Relaxed structures from a DFT study of the reaction MoOCl4* → MoCl4* + O* on Mo(110) precovered with 8.0 Cl per nm²

They can include metastable forms and reference structures, such as a clean host or a free molecule. Learned potentials proposed many of the starting structures, and made any amorphous part.

A slab (Cl9Mo64), relaxed in rev-vdW-DF2 with the first 32 atoms held:
73
Lattice="10.9074 0 0 -3.6358 10.2836 0 0 0 25" pbc="T T F"
Mo 0 0 6
Mo 2.727 0 6
Mo 5.454 0 6
Mo 8.181 0 6
Mo -0.909 2.571 6
Mo 1.818 2.571 6
Mo 4.545 2.571 6
Mo 7.272 2.571 6
Mo -1.818 5.142 6
Mo 0.909 5.142 6
Mo 3.636 5.142 6
Mo 6.363 5.142 6
Mo -2.727 7.713 6
Mo 0 7.713 6
Mo 2.727 7.713 6
Mo 5.454 7.713 6
Mo 0.909 1.285 8.226
Mo 3.636 1.285 8.226
Mo 6.363 1.285 8.226
Mo 9.089 1.285 8.226
Mo 0 3.856 8.226
Mo 2.727 3.856 8.226
Mo 5.454 3.856 8.226
Mo 8.181 3.856 8.226
Mo -0.909 6.427 8.226
Mo 1.818 6.427 8.226
Mo 4.545 6.427 8.226
Mo 7.272 6.427 8.226
Mo -1.818 8.998 8.226
Mo 0.909 8.998 8.226
Mo 3.636 8.998 8.226
Mo 6.363 8.998 8.226
Mo 1.817 2.578 10.429
Mo 4.554 2.557 10.435
Mo 3.653 5.13 10.41
Mo 6.379 5.138 10.435
Mo -0.021 7.728 10.431
Mo 5.447 7.711 10.428
Mo -3.625 10.276 10.428
Mo 5.462 0.003 10.483
Mo 8.153 0.005 10.505
Mo 7.258 2.581 10.525
Mo 9.985 2.595 10.504
Mo 0.901 5.147 10.478
Mo 9.089 5.133 10.483
Mo -2.714 7.735 10.467
Mo 2.719 7.718 10.478
Mo -0.925 10.264 10.467
Mo 3.654 1.334 12.505
Mo 1.857 6.4 12.549
Mo 7.232 6.394 12.505
Mo 9.129 1.258 12.553
Mo 0.03 3.857 12.648
Mo 2.694 3.906 12.607
Mo 4.487 6.442 12.607
Mo 3.644 8.97 12.648
Mo 0.909 1.315 12.663
Mo 5.393 3.9 12.656
Mo -0.878 6.452 12.663
Mo -1.835 9.01 12.666
Mo 0.896 8.961 12.663
Mo 6.335 8.989 12.663
Mo 6.324 1.326 12.839
Mo 8.13 3.88 12.84
Cl 4.737 2.326 14.575
Cl 1.421 2.958 14.583
Cl -1.102 4.848 14.609
Cl 6.657 5.042 14.575
Cl 4.957 7.958 14.583
Cl -0.57 8.116 14.61
Cl 2.334 9.707 14.61
Cl -3.18 9.961 14.571
Cl 8.092 1.991 14.655
